Relaxed structures from a DFT study of Mn substituting for Ni at the coincidence interface of NiAl(110) with O-terminated α-quartz SiO2(0001)

They can include metastable forms and reference structures, such as a clean host or a free molecule. Learned potentials proposed many of the starting structures, and made any amorphous part.

A periodic cell (Al92MnNi91O96Si40, net moment 4.7 μB), relaxed in r2SCAN with the first 54 atoms held:
320
Lattice="8.5906 0 0 0 20.2483 0 -0.2055 -1.1179 22.9978" pbc="T T T"
Al 0.323 1.729 0.011
Al 5.979 9.548 0.025
Al 0.394 13.598 -0.001
Ni 4.376 11.595 0.145
Ni 4.623 15.631 0.084
Ni 7.573 15.771 0.084
Al 6.074 5.73 0.183
Ni 1.766 19.882 0.2
Ni 4.412 19.917 0.238
Ni 7.407 20.069 0.189
Ni 7.306 3.6 0.286
Ni 2.131 4.267 0.263
Ni 1.568 7.398 0.301
Ni 7.726 11.599 0.334
Ni 4.506 3.777 0.377
Ni 7.671 7.635 0.387
Ni 3.167 9.546 0.438
Ni 1.755 11.624 0.533
O 2.204 10.683 20.132
Si 1.721 12.199 20.113
Si 6.151 -0.818 20.418
Si 1.805 7.101 20.401
Si 5.924 9.851 20.381
Si 6.051 14.707 20.443
Si 1.688 17.089 20.406
Si 5.831 4.633 20.533
Si 1.35 2.234 20.606
O 5.475 0.411 21.19
O 1.165 8.38 21.202
O 6.087 8.532 21.294
O 2.344 15.921 21.348
O 1.01 3.581 21.419
O 5.422 11.062 21.354
O 6.557 13.489 21.383
O 5.229 15.69 21.448
O 6.41 18.176 21.432
O 2.326 6.003 21.451
Al 2.36 9.73 21.535
O 0.728 17.831 21.503
O 6.87 3.853 21.569
O 1.46 12.817 21.64
O 1.416 0.973 21.668
O 4.889 5.296 21.715
Al -0.101 4.444 22.546
Al 3.287 5 22.596
Al 5.874 12.322 22.563
Al 5.809 16.915 22.613
Al 5.644 0.659 22.918
Al 0.334 8.46 22.94
Al 3.006 16.685 22.894
Al 0.069 16.781 22.876
Al 2.833 0.674 22.972
Al 2.891 12.56 22.989
Ni 1.487 14.754 22.977
Ni 4.697 13.731 1.826
Ni 4.659 17.794 1.839
Ni 7.374 17.814 1.774
Ni 7.426 13.737 1.916
Al 3.174 15.747 1.942
Ni 1.734 17.773 1.905
Ni 7.42 1.65 2.006
Al 0.36 3.656 2.047
Al 3.198 7.73 2.05
Ni 7.483 9.662 2.046
Al 0.327 15.738 1.969
Al 6.056 15.761 1.976
Al 0.266 19.822 2.045
Ni 1.719 1.556 2.059
Ni 4.562 1.611 2.074
Ni 7.543 5.648 2.087
Ni 4.501 5.669 2.083
Al 6.01 7.646 2.085
Al 6.047 11.711 2.057
Ni 1.757 13.708 2.094
Al 3.123 19.813 2.121
Al 6 19.866 2.059
Al 6 3.66 2.214
Ni 1.766 5.698 2.198
Ni 4.726 9.707 2.175
Al 3.268 11.688 2.242
Al 3.11 3.595 2.258
Al 0.368 7.687 2.267
Ni 1.683 9.716 2.298
Al 0.284 11.72 2.311
Al 0.267 17.77 3.924
Al 3.182 17.771 3.944
Al 6.032 13.754 4.04
Ni 1.75 15.749 3.955
Ni 4.619 15.774 3.982
Ni 7.454 15.757 3.998
Al 6.035 17.79 3.964
Al 0.28 1.596 4.085
Al 3.132 1.581 4.132
Al 6.025 1.599 4.11
Ni 7.492 3.623 4.139
Al 6.025 5.63 4.135
Ni 7.44 7.639 4.11
Ni 4.604 7.652 4.072
Al 6.07 9.684 4.138
Al 3.219 13.748 4.075
Al 0.298 13.752 4.104
Ni 1.685 19.807 4.072
Ni 4.594 19.801 4.058
Ni 7.452 19.813 4.059
Ni 1.685 3.618 4.211
Ni 4.574 3.612 4.185
Al 0.319 5.642 4.173
Al 3.155 5.641 4.191
Ni 1.8 7.685 4.162
Al 0.285 9.696 4.197
Al 3.217 9.695 4.172
Ni 1.777 11.714 4.223
Ni 4.671 11.719 4.194
Ni 7.42 11.749 4.199
Ni 1.72 17.798 5.897
Al 0.354 15.748 6.038
Al 3.137 15.754 6.033
Al 6.032 15.76 6.046
Ni 4.57 17.796 6.004
Ni 7.478 17.767 5.989
Ni 4.571 1.611 6.132
Ni 7.483 1.589 6.148
Al 6.025 7.632 6.127
Al 3.204 7.66 6.144
Ni 7.458 9.677 6.142
Ni 1.769 13.704 6.15
Al 0.282 19.806 6.103
Al 3.135 19.819 6.082
Al 6.022 19.812 6.072
Ni 1.681 1.573 6.17
Al 3.106 3.615 6.222
Al 6.048 3.609 6.191
Ni 4.58 5.601 6.193
Ni 7.485 5.636 6.181
Ni 1.722 5.667 6.245
Al 0.309 7.669 6.152
Ni 1.755 9.716 6.173
Ni 4.648 9.681 6.17
Al 0.29 11.721 6.216
Al 3.219 11.718 6.192
Al 6.061 11.739 6.225
Ni 4.62 13.744 6.154
Ni 7.46 13.752 6.157
Al 0.306 3.629 6.256
Ni 4.486 15.786 8.027
Ni 7.589 15.757 8.022
Al 0.35 17.769 7.952
Al 3.078 17.791 7.963
Al 6.026 17.752 7.973
Al 6.021 1.546 8.084
Al 3.136 1.572 8.127
Al 6.043 5.617 8.147
Ni 7.424 7.647 8.117
Ni 1.812 7.708 8.096
Al 0.281 9.693 8.134
Al 3.229 9.697 8.133
Al 6.081 9.688 8.123
Al 0.358 13.72 8.136
Ni 4.556 19.776 8.064
Ni 7.446 19.784 8.126
Al 0.26 1.569 8.209
Ni 4.53 3.604 8.203
Ni 4.598 7.64 8.154
Ni 1.797 11.731 8.21
Ni 4.651 11.716 8.241
Al 3.219 13.724 8.19
Al 5.97 13.829 8.233
Ni 1.706 19.817 8.196
Ni 7.517 3.62 8.291
Al 3.117 5.64 8.257
Al 0.295 5.695 8.292
Ni 1.775 15.703 8.279
Ni 7.399 11.763 8.358
Ni 1.686 3.646 8.492
Ni 6.076 15.817 9.848
Ni 4.537 17.717 9.768
Ni 7.484 17.785 9.792
Ni 7.512 13.81 9.933
Ni 1.763 1.457 10.035
Ni 4.635 1.468 9.98
Ni 0.366 7.658 10.016
Ni 7.481 9.617 10.041
Ni 4.721 9.713 9.981
Ni 1.736 9.787 9.953
Ni 1.665 17.795 9.961
Ni 7.275 1.535 10.078
Al 5.961 3.581 10.138
Ni 4.632 5.682 10.059
Ni 1.771 13.66 10.079
Ni 7.348 5.644 10.156
Al 6.064 7.709 10.189
Ni 5.931 19.656 10.201
Al 0.305 11.74 10.35
Al 3.264 11.652 10.327
Al 0.25 15.836 10.334
Al 0.084 -0.429 10.369
Al 3.265 3.389 10.431
Al 3.236 7.813 10.393
Al 3.278 15.789 10.352
Al 0.216 3.355 10.549
Al 3.293 19.697 10.456
Mn 1.63 5.655 10.65
Al 6.06 11.739 10.611
O 4.553 12.36 11.627
O 3.148 14.548 11.671
Al 6.013 17.491 11.663
O 7.602 11.488 11.776
Al 1.111 8.69 11.925
O 0.204 15.333 12.045
Al 5.555 0.869 12.135
O 3.245 3.89 12.149
O 0.617 4.364 12.079
Al 1.363 18.36 12.191
O 0.321 -0.433 12.347
Al 5.411 5.611 12.273
O 7.158 5.825 12.325
O 2.769 8.088 12.324
O 2.932 19.198 12.519
O 7.104 1.434 12.724
Si 3.931 13.515 12.666
O 4.629 17.162 12.707
O 7.248 17.381 12.89
O 4.473 1.736 13.175
Si 8.375 5.24 13.182
O 5.008 7.011 13.163
O 0.405 9.591 13.181
Si 8.075 10.892 13.257
Si 8.214 16.181 13.253
Si 8.292 0.65 13.422
Si 3.904 3.179 13.418
Si 4.042 18.434 13.433
O 5.124 14.267 13.491
Si 3.797 7.914 13.593
O 2.933 12.723 13.709
O 1.001 17.236 13.693
O 5.262 19.525 13.715
O 5.168 4.295 13.754
O 0.808 1.708 13.941
O 0.669 6.438 13.871
O 0.343 12.09 13.941
O 6.723 10.51 14.027
O 4.35 9.352 14.093
O 7.713 4.405 14.428
O 7.553 15.196 14.364
O 7.68 -0.181 14.697
O 2.934 3.11 14.714
Si 1.756 12.216 14.735
O 3.012 7.169 14.793
Si 6.082 14.588 14.776
O 3.303 17.962 14.799
Si 5.68 9.705 14.942
Si 6.174 -0.604 15.098
Si 6.226 4.387 15.066
Si 1.833 17.401 15.142
Si 1.741 2.121 15.194
Si 1.485 6.908 15.219
O 2.018 10.788 15.472
O 6.301 8.35 15.588
O 6.255 13.186 15.553
O 1.752 15.928 15.709
O 2.23 0.715 15.825
O 5.427 15.671 15.795
O 6.133 18.222 15.817
O 5.875 5.727 15.884
O 0.966 8.307 15.858
O 1.587 13.322 15.897
O 5.459 0.511 16.005
O 6.033 3.083 15.967
O 5.288 10.727 16.116
O 1.161 18.497 16.097
O 0.983 2.997 16.327
O 1.465 5.685 16.266
Si 6.059 7.155 16.648
Si 1.542 9.67 16.563
Si 5.726 12.163 16.691
Si 1.586 14.688 16.728
Si 5.741 16.953 16.738
Si 1.711 -0.414 16.858
Si 5.645 1.826 16.912
Si 1.25 4.359 17.16
O 2.834 9.275 17.449
O 4.38 12.715 17.379
O 0.348 10.271 17.486
O 0.188 14.809 17.53
O 7.376 7.013 17.586
O 4.76 7.475 17.555
O 4.389 17.235 17.588
O 0.458 0.142 17.679
O 4.251 2.162 17.656
O 6.919 11.987 17.744
O 2.859 14.798 17.709
O 7.031 16.738 17.69
O 2.975 -0.79 17.771
O 6.804 1.536 17.982
O -0.117 4.604 18.002
O 2.579 4.18 18.093
Si 3.872 8.524 18.427
Si 8.05 11.15 18.521
Si 3.833 13.763 18.464
Si 8.132 15.909 18.53
Si 3.865 18.398 18.596
Si 8.029 0.804 18.727
Si 7.944 5.978 18.687
Si 3.616 3.131 18.779
O 0.795 16.766 19.091
O 4.829 9.574 19.195
O 0.378 12.292 19.233
O 5.112 14.434 19.162
O 5.205 19.061 19.16
O 0.633 6.581 19.438
O 0.191 1.976 19.534
O 4.867 3.85 19.519
O 3.05 7.67 19.54
O 7.333 10.22 19.635
O 2.941 13.092 19.602
O 7.559 -0.354 19.743
O 6.726 5.665 19.7
O 7.421 15.318 19.841
O 2.962 17.903 19.834
O 2.789 2.283 19.872

A periodic cell (Al92Ni92O96Si40), relaxed in r2SCAN with the first 54 atoms held:
320
Lattice="8.5906 0 0 0 20.2483 0 -0.2055 -1.1179 22.9978" pbc="T T T"
Al 0.323 1.729 0.011
Al 5.979 9.548 0.025
Al 0.394 13.598 -0.001
Ni 4.376 11.595 0.145
Ni 4.623 15.631 0.084
Ni 7.573 15.771 0.084
Al 6.074 5.73 0.183
Ni 1.766 19.882 0.2
Ni 4.412 19.917 0.238
Ni 7.407 20.069 0.189
Ni 7.306 3.6 0.286
Ni 2.131 4.267 0.263
Ni 1.568 7.398 0.301
Ni 7.726 11.599 0.334
Ni 4.506 3.777 0.377
Ni 7.671 7.635 0.387
Ni 3.167 9.546 0.438
Ni 1.755 11.624 0.533
O 2.204 10.683 20.132
Si 1.721 12.199 20.113
Si 6.151 -0.818 20.418
Si 1.805 7.101 20.401
Si 5.924 9.851 20.381
Si 6.051 14.707 20.443
Si 1.688 17.089 20.406
Si 5.831 4.633 20.533
Si 1.35 2.234 20.606
O 5.475 0.411 21.19
O 1.165 8.38 21.202
O 6.087 8.532 21.294
O 2.344 15.921 21.348
O 1.01 3.581 21.419
O 5.422 11.062 21.354
O 6.557 13.489 21.383
O 5.229 15.69 21.448
O 6.41 18.176 21.432
O 2.326 6.003 21.451
Al 2.36 9.73 21.535
O 0.728 17.831 21.503
O 6.87 3.853 21.569
O 1.46 12.817 21.64
O 1.416 0.973 21.668
O 4.889 5.296 21.715
Al -0.101 4.444 22.546
Al 3.287 5 22.596
Al 5.874 12.322 22.563
Al 5.809 16.915 22.613
Al 5.644 0.659 22.918
Al 0.334 8.46 22.94
Al 3.006 16.685 22.894
Al 0.069 16.781 22.876
Al 2.833 0.674 22.972
Al 2.891 12.56 22.989
Ni 1.487 14.754 22.977
Ni 4.697 13.73 1.826
Ni 4.661 17.789 1.836
Ni 7.375 17.811 1.774
Ni 7.427 13.736 1.918
Al 3.175 15.744 1.941
Ni 1.737 17.769 1.903
Ni 7.423 1.646 2.01
Al 0.362 3.651 2.043
Al 3.2 7.73 2.05
Al 0.329 15.734 1.967
Al 6.057 15.758 1.975
Al 0.269 19.82 2.047
Ni 1.72 1.555 2.067
Ni 4.567 1.606 2.08
Ni 7.553 5.648 2.071
Ni 4.498 5.669 2.069
Al 6.01 7.644 2.082
Ni 7.483 9.66 2.051
Al 6.048 11.709 2.062
Ni 1.758 13.706 2.095
Al 3.125 19.812 2.124
Al 6.002 19.862 2.062
Al 6.002 3.655 2.208
Ni 1.769 5.696 2.188
Ni 4.726 9.705 2.18
Al 3.269 11.684 2.245
Al 3.115 3.588 2.256
Al 0.371 7.69 2.265
Ni 1.687 9.715 2.304
Al 0.284 11.716 2.314
Al 0.272 17.764 3.919
Al 3.186 17.767 3.941
Al 6.034 13.745 4.043
Ni 1.753 15.744 3.954
Ni 7.457 15.749 3.997
Ni 4.621 15.767 3.981
Al 6.037 17.784 3.962
Al 0.281 1.587 4.1
Al 3.14 1.576 4.146
Al 6.035 1.589 4.117
Ni 7.493 3.614 4.13
Al 6.033 5.626 4.115
Ni 4.609 7.645 4.073
Ni 7.442 7.638 4.103
Al 6.07 9.68 4.145
Al 0.299 13.745 4.109
Al 3.22 13.74 4.078
Ni 1.688 19.804 4.077
Ni 4.6 19.798 4.066
Ni 7.458 19.804 4.065
Ni 1.684 3.606 4.196
Ni 4.591 3.601 4.18
Al 0.318 5.635 4.152
Al 3.165 5.632 4.174
Ni 1.803 7.674 4.162
Al 0.287 9.691 4.205
Al 3.217 9.688 4.182
Ni 1.777 11.709 4.228
Ni 4.669 11.71 4.204
Ni 7.422 11.739 4.209
Ni 1.723 17.785 5.886
Al 0.358 15.736 6.039
Al 3.14 15.745 6.031
Al 6.035 15.75 6.045
Ni 7.49 17.749 5.979
Ni 4.574 17.788 5.999
Al 3.206 7.648 6.146
Al 6.027 7.629 6.123
Al 0.313 7.662 6.148
Al 0.292 19.8 6.113
Al 3.137 19.816 6.083
Al 6.034 19.8 6.083
Ni 1.679 1.577 6.198
Ni 4.609 1.599 6.157
Ni 7.477 1.569 6.185
Al 0.299 3.615 6.237
Al 3.125 3.6 6.191
Al 6.068 3.591 6.196
Ni 4.611 5.589 6.165
Ni 7.486 5.632 6.156
Ni 1.718 5.654 6.197
Ni 1.754 9.699 6.189
Ni 4.646 9.672 6.187
Ni 7.457 9.67 6.156
Al 0.292 11.711 6.226
Al 3.217 11.707 6.201
Al 6.059 11.729 6.237
Ni 1.771 13.695 6.155
Ni 4.62 13.736 6.153
Ni 7.462 13.74 6.167
Ni 4.49 15.779 8.026
Ni 7.591 15.751 8.023
Al 6.033 17.748 7.964
Al 0.358 17.76 7.952
Al 3.085 17.784 7.954
Al 3.151 1.565 8.123
Al 6.07 5.606 8.133
Ni 7.424 7.645 8.104
Ni 1.808 7.681 8.113
Al 3.22 9.677 8.146
Al 6.072 9.686 8.147
Al 0.362 13.713 8.147
Ni 4.551 19.773 8.057
Ni 7.467 19.773 8.134
Al 6.051 1.516 8.176
Al 0.269 1.564 8.248
Ni 4.552 3.582 8.175
Al 3.17 5.621 8.163
Al 0.29 5.68 8.243
Ni 4.608 7.638 8.157
Al 0.281 9.681 8.151
Ni 1.798 11.716 8.226
Al 3.22 13.715 8.194
Al 5.969 13.819 8.241
Ni 1.72 19.817 8.216
Ni 1.717 3.606 8.344
Ni 7.537 3.602 8.312
Ni 4.641 11.701 8.254
Ni 1.781 15.694 8.278
Ni 7.396 11.756 8.368
Ni 6.079 15.825 9.845
Ni 4.547 17.733 9.763
Ni 7.478 17.809 9.789
Ni 7.512 13.808 9.941
Ni 1.687 17.79 9.949
Ni 4.574 1.547 10.007
Ni 1.79 5.653 10.033
Ni 4.663 5.679 10.024
Ni 0.336 7.657 10.018
Ni 7.473 9.602 10.049
Ni 1.733 9.749 9.973
Ni 4.682 9.66 10.002
Ni 1.808 1.532 10.05
Al 5.958 3.601 10.131
Ni 1.782 13.646 10.091
Ni 7.375 1.628 10.191
Ni 7.395 5.634 10.156
Al 6.074 7.687 10.2
Ni 5.923 19.698 10.172
Al 0.133 -0.419 10.338
Al 3.255 11.626 10.34
Al 3.289 15.794 10.348
Al 0.25 15.85 10.316
Al 3.149 7.687 10.413
Al 0.306 11.725 10.35
Al 3.22 3.608 10.473
Al 3.307 19.722 10.452
Al 0.357 3.579 10.589
Al 6.052 11.71 10.606
O 4.554 12.343 11.628
O 3.153 14.537 11.656
Al 6.013 17.498 11.657
O 7.606 11.47 11.771
Al 1.078 8.614 11.958
O 0.195 15.328 12.022
Al 5.543 0.879 12.107
O 3.353 3.947 12.217
Al 1.376 18.341 12.173
O 0.347 -0.445 12.314
O 0.586 4.163 12.267
Al 5.424 5.551 12.284
O 7.184 5.761 12.303
O 2.76 8.043 12.307
O 7.169 1.425 12.533
O 2.932 19.193 12.512
Si 3.933 13.506 12.658
O 4.631 17.158 12.702
O 7.252 17.381 12.88
O 5.019 6.986 13.123
O 4.565 1.753 13.231
Si 8.4 5.201 13.205
O 0.416 9.584 13.186
Si 8.213 16.175 13.236
Si 8.081 10.88 13.255
Si 8.309 0.664 13.356
Si 4.038 18.428 13.429
Si 3.96 3.185 13.47
O 5.124 14.264 13.482
Si 3.806 7.883 13.566
O 2.933 12.722 13.703
O 1.005 17.222 13.677
O 5.249 19.523 13.709
O 5.213 4.301 13.816
O 0.673 6.466 13.838
O 0.817 1.698 13.923
O 0.344 12.085 13.935
O 6.728 10.498 14.021
O 4.361 9.328 14.055
O 7.556 15.186 14.346
O 7.728 4.494 14.531
O 7.641 -0.12 14.628
O 2.958 3.082 14.737
Si 1.756 12.214 14.729
O 3.028 7.159 14.781
Si 6.083 14.589 14.766
O 3.299 17.955 14.794
Si 5.673 9.697 14.927
Si 6.165 -0.586 15.082
Si 6.243 4.413 15.138
Si 1.827 17.397 15.132
Si 1.739 2.113 15.185
Si 1.494 6.903 15.193
O 2.021 10.787 15.467
O 6.289 8.349 15.592
O 6.249 13.192 15.553
O 1.746 15.928 15.708
O 2.219 0.705 15.82
O 0.983 8.301 15.848
O 5.438 15.688 15.775
O 6.162 18.24 15.808
O 1.586 13.322 15.891
O 5.456 0.516 16.009
O 6.056 3.089 16.012
O 5.833 5.731 15.96
O 5.268 10.731 16.087
O 1.144 18.497 16.075
O 1.473 5.677 16.238
O 0.975 2.99 16.313
Si 1.542 9.667 16.555
Si 6.052 7.174 16.676
Si 5.719 12.157 16.68
Si 1.587 14.686 16.725
Si 5.756 16.967 16.723
Si 1.699 -0.423 16.85
Si 5.643 1.823 16.93
Si 1.246 4.358 17.138
O 4.379 12.709 17.379
O 2.828 9.289 17.456
O 0.343 10.265 17.475
O 0.192 14.804 17.533
O 7.379 7.04 17.603
O 4.758 7.502 17.58
O 4.404 17.246 17.573
O 0.444 0.13 17.673
O 4.243 2.157 17.663
O 6.914 11.97 17.73
O 2.865 14.797 17.701
O 7.042 16.74 17.679
O 2.96 -0.804 17.765
O 6.789 1.516 18.008
O -0.122 4.616 17.979
O 2.569 4.176 18.083
Si 3.863 8.546 18.439
Si 8.049 11.143 18.514
Si 3.834 13.761 18.461
Si 8.134 15.909 18.527
Si 3.866 18.397 18.59
Si 8.029 0.794 18.733
Si 7.947 5.982 18.683
Si 3.61 3.136 18.776
O 0.795 16.766 19.091
O 4.819 9.597 19.203
O 0.377 12.284 19.229
O 5.112 14.43 19.162
O 5.202 19.067 19.16
O 0.639 6.573 19.437
O 0.196 1.969 19.53
O 4.861 3.859 19.516
O 3.049 7.685 19.552
O 7.333 10.216 19.632
O 2.937 13.095 19.599
O 6.732 5.659 19.7
O 7.567 -0.364 19.754
O 7.418 15.32 19.837
O 2.968 17.893 19.828
O 2.79 2.291 19.878

A periodic cell (Al92MnNi91O96Si40, net moment 5.1 μB), relaxed in r2SCAN with the first 54 atoms held:
320
Lattice="8.5906 0 0 0 20.2483 0 -0.2055 -1.1179 22.9978" pbc="T T T"
Al 0.323 1.729 0.011
Al 5.979 9.548 0.025
Al 0.394 13.598 -0.001
Ni 4.376 11.595 0.145
Ni 4.623 15.631 0.084
Ni 7.573 15.771 0.084
Al 6.074 5.73 0.183
Ni 1.766 19.882 0.2
Ni 4.412 19.917 0.238
Ni 7.407 20.069 0.189
Ni 7.306 3.6 0.286
Ni 2.131 4.267 0.263
Ni 1.568 7.398 0.301
Ni 7.726 11.599 0.334
Ni 4.506 3.777 0.377
Ni 7.671 7.635 0.387
Ni 3.167 9.546 0.438
Ni 1.755 11.624 0.533
O 2.204 10.683 20.132
Si 1.721 12.199 20.113
Si 6.151 -0.818 20.418
Si 1.805 7.101 20.401
Si 5.924 9.851 20.381
Si 6.051 14.707 20.443
Si 1.688 17.089 20.406
Si 5.831 4.633 20.533
Si 1.35 2.234 20.606
O 5.475 0.411 21.19
O 1.165 8.38 21.202
O 6.087 8.532 21.294
O 2.344 15.921 21.348
O 1.01 3.581 21.419
O 5.422 11.062 21.354
O 6.557 13.489 21.383
O 5.229 15.69 21.448
O 6.41 18.176 21.432
O 2.326 6.003 21.451
Al 2.36 9.73 21.535
O 0.728 17.831 21.503
O 6.87 3.853 21.569
O 1.46 12.817 21.64
O 1.416 0.973 21.668
O 4.889 5.296 21.715
Al -0.101 4.444 22.546
Al 3.287 5 22.596
Al 5.874 12.322 22.563
Al 5.809 16.915 22.613
Al 5.644 0.659 22.918
Al 0.334 8.46 22.94
Al 3.006 16.685 22.894
Al 0.069 16.781 22.876
Al 2.833 0.674 22.972
Al 2.891 12.56 22.989
Ni 1.487 14.754 22.977
Ni 4.696 13.732 1.826
Ni 4.659 17.788 1.837
Ni 7.373 17.811 1.771
Ni 7.423 13.736 1.918
Al 3.172 15.743 1.941
Ni 1.735 17.767 1.903
Ni 7.421 1.647 2.009
Al 0.36 3.65 2.035
Al 3.194 7.734 2.049
Al 0.326 15.733 1.969
Al 6.056 15.758 1.976
Al 0.267 19.819 2.047
Ni 1.717 1.554 2.066
Ni 4.565 1.605 2.078
Ni 4.488 5.671 2.057
Ni 7.555 5.65 2.06
Al 6.004 7.647 2.078
Ni 7.477 9.661 2.056
Al 6.044 11.709 2.067
Ni 1.754 13.705 2.098
Al 3.123 19.811 2.124
Al 6.001 19.86 2.062
Al 3.112 3.587 2.25
Al 5.999 3.656 2.2
Ni 1.761 5.699 2.178
Ni 4.72 9.707 2.187
Al 3.266 11.687 2.249
Al 0.368 7.697 2.263
Ni 1.685 9.72 2.308
Al 0.28 11.716 2.318
Al 0.266 17.764 3.918
Al 3.182 17.767 3.941
Al 6.026 13.743 4.047
Ni 1.748 15.743 3.955
Ni 7.451 15.746 4.002
Ni 4.617 15.767 3.978
Al 6.034 17.784 3.963
Al 0.275 1.586 4.095
Al 3.136 1.575 4.139
Al 6.032 1.587 4.113
Ni 7.486 3.614 4.114
Al 0.309 5.637 4.136
Al 6.027 5.63 4.094
Ni 4.598 7.647 4.063
Ni 7.436 7.644 4.098
Al 0.291 13.745 4.111
Al 3.215 13.741 4.079
Ni 1.683 19.805 4.077
Ni 4.597 19.797 4.064
Ni 7.454 19.804 4.067
Ni 1.675 3.607 4.178
Ni 4.588 3.602 4.166
Al 3.157 5.635 4.156
Ni 1.791 7.678 4.162
Al 0.28 9.696 4.213
Al 3.206 9.691 4.192
Al 6.06 9.683 4.157
Ni 1.769 11.711 4.237
Ni 4.658 11.708 4.215
Ni 7.416 11.738 4.22
Ni 1.717 17.788 5.883
Al 0.352 15.74 6.042
Al 3.135 15.752 6.034
Al 6.026 15.753 6.046
Ni 7.487 17.75 5.981
Ni 4.566 17.791 5.999
Ni 4.601 1.601 6.148
Ni 4.607 5.595 6.131
Ni 7.472 5.638 6.127
Al 6.013 7.642 6.106
Al 0.3 7.67 6.149
Al 3.19 7.655 6.137
Ni 1.764 13.71 6.149
Al 0.289 19.802 6.113
Al 3.132 19.816 6.082
Al 6.028 19.801 6.082
Ni 1.675 1.576 6.186
Ni 7.472 1.57 6.186
Al 0.291 3.613 6.211
Al 3.118 3.601 6.163
Al 6.059 3.59 6.178
Ni 1.706 5.657 6.165
Ni 1.74 9.703 6.212
Ni 4.62 9.678 6.211
Ni 7.45 9.684 6.177
Al 0.289 11.717 6.239
Al 3.199 11.71 6.217
Al 6.042 11.733 6.243
Ni 4.606 13.739 6.157
Ni 7.455 13.743 6.171
Ni 4.483 15.788 8.031
Ni 7.583 15.756 8.024
Al 0.353 17.766 7.955
Al 3.076 17.79 7.958
Al 6.029 17.754 7.962
Al 3.143 1.567 8.111
Ni 4.528 3.59 8.148
Al 3.161 5.632 8.115
Al 6.059 5.61 8.097
Ni 4.594 7.649 8.125
Ni 1.771 7.669 8.127
Ni 7.412 7.661 8.095
Ni 4.544 19.777 8.059
Ni 7.465 19.781 8.132
Al 6.036 1.512 8.169
Al 0.276 1.571 8.244
Al 0.27 5.636 8.199
Al 0.274 9.714 8.196
Al 3.174 9.67 8.19
Al 6.05 9.691 8.162
Al 0.356 13.723 8.152
Al 3.21 13.723 8.2
Al 5.956 13.829 8.238
Ni 1.715 19.829 8.228
Ni 1.723 3.61 8.294
Ni 7.524 3.589 8.273
Ni 1.792 11.725 8.258
Ni 4.619 11.698 8.271
Ni 1.774 15.701 8.289
Ni 7.384 11.769 8.351
Ni 6.073 15.83 9.85
Ni 4.551 17.748 9.763
Ni 7.468 17.819 9.792
Ni 7.489 13.803 9.948
Ni 4.546 1.56 10.005
Ni 1.807 5.645 10
Ni 4.642 5.675 9.967
Ni 4.652 9.668 10.021
Ni 1.678 17.802 9.955
Ni 1.822 1.58 10.063
Al 5.945 3.57 10.079
Ni 7.34 5.571 10.138
Mn 0.244 7.614 10.06
Ni 7.401 9.624 10.118
Ni 1.718 9.693 10.066
Ni 1.778 13.652 10.104
Ni 7.389 1.644 10.165
Al 6 7.667 10.199
Ni 5.923 19.719 10.172
Al 0.125 -0.402 10.34
Al 0.298 11.747 10.327
Al 0.237 15.856 10.319
Al 3.168 7.672 10.446
Al 3.238 11.628 10.359
Al 3.284 15.813 10.351
Al 3.292 19.734 10.44
Al 3.239 3.64 10.511
Al 0.394 3.603 10.612
Al 6.021 11.773 10.56
O 4.562 12.363 11.63
O 7.645 11.275 11.705
O 3.157 14.556 11.662
Al 6.011 17.506 11.662
O 0.196 15.342 12.027
Al 5.542 0.883 12.091
Al 1.37 18.36 12.176
O 0.327 -0.43 12.312
O 3.647 4.138 12.268
O 0.662 4.202 12.317
Al 5.298 5.402 12.284
O 7.111 5.629 12.29
O 2.84 7.97 12.345
Al 1.043 8.095 12.338
O 2.922 19.208 12.531
O 7.128 1.444 12.613
Si 3.951 13.531 12.657
O 4.62 17.173 12.695
O 7.239 17.383 12.896
O 4.478 1.725 13.174
Si 8.38 5.216 13.184
O 5.032 6.827 13.214
O 0.521 9.485 13.189
Si 8.171 10.767 13.205
Si 8.215 16.187 13.241
Si 8.292 0.661 13.372
Si 4.032 18.438 13.435
Si 4.031 3.184 13.526
O 5.145 14.29 13.473
Si 3.886 7.826 13.597
O 0.675 6.627 13.725
O 2.972 12.74 13.716
O 1 17.239 13.681
O 5.247 19.524 13.724
O 0.41 12.023 13.824
O 0.807 1.697 13.925
O 5.322 4.188 13.943
O 4.465 9.274 14.025
O 6.837 10.439 14.031
O 7.573 15.194 14.357
O 7.658 -0.15 14.646
O 7.812 4.626 14.602
O 2.941 3.098 14.712
Si 1.769 12.209 14.695
O 3.025 7.199 14.819
Si 6.094 14.606 14.766
O 3.301 17.952 14.802
Si 5.748 9.676 14.922
Si 6.165 -0.573 15.091
Si 1.826 17.398 15.135
Si 1.739 2.107 15.176
Si 6.337 4.42 15.228
Si 1.491 6.949 15.202
O 2.033 10.794 15.463
O 6.249 13.205 15.549
O 6.337 8.331 15.614
O 1.739 15.926 15.7
O 2.225 0.707 15.819
O 1.529 13.318 15.844
O 5.446 15.706 15.771
O 0.962 8.321 15.868
O 6.138 18.273 15.852
O 5.474 0.578 15.975
O 5.853 5.72 16.036
O 5.305 10.73 16.049
O 6.241 3.103 16.128
O 1.421 5.66 16.145
O 1.151 18.496 16.087
O 0.979 2.984 16.307
Si 1.548 9.693 16.563
Si 6.071 7.179 16.713
Si 5.73 12.155 16.666
Si 1.575 14.671 16.702
Si 5.754 16.973 16.736
Si 1.709 -0.422 16.854
Si 5.683 1.834 16.959
Si 1.239 4.364 17.107
O 4.386 12.679 17.378
O 2.833 9.294 17.451
O 0.352 10.284 17.481
O 0.193 14.797 17.53
O 4.258 2.212 17.626
O 7.397 7.071 17.64
O 4.763 7.517 17.588
O 4.401 17.229 17.594
O 0.46 0.133 17.686
O 6.921 11.974 17.721
O 2.868 14.759 17.66
O 7.048 16.74 17.679
O 2.979 -0.798 17.759
O 2.573 4.216 18.041
O -0.121 4.633 17.952
O 6.756 1.44 18.075
Si 3.862 8.556 18.444
Si 3.838 13.745 18.45
Si 8.047 11.153 18.519
Si 8.138 15.904 18.525
Si 3.87 18.396 18.595
Si 7.953 5.983 18.692
Si 8.039 0.764 18.762
Si 3.604 3.167 18.751
O 0.802 16.757 19.088
O 4.816 9.608 19.205
O 0.372 12.291 19.238
O 5.109 14.422 19.159
O 5.209 19.067 19.155
O 0.653 6.556 19.438
O 0.183 1.963 19.544
O 4.85 3.879 19.51
O 3.044 7.689 19.546
O 7.33 10.216 19.625
O 2.934 13.094 19.59
O 6.738 5.652 19.698
O 7.591 -0.397 19.781
O 2.771 2.312 19.836
O 7.417 15.317 19.832
O 2.962 17.905 19.831
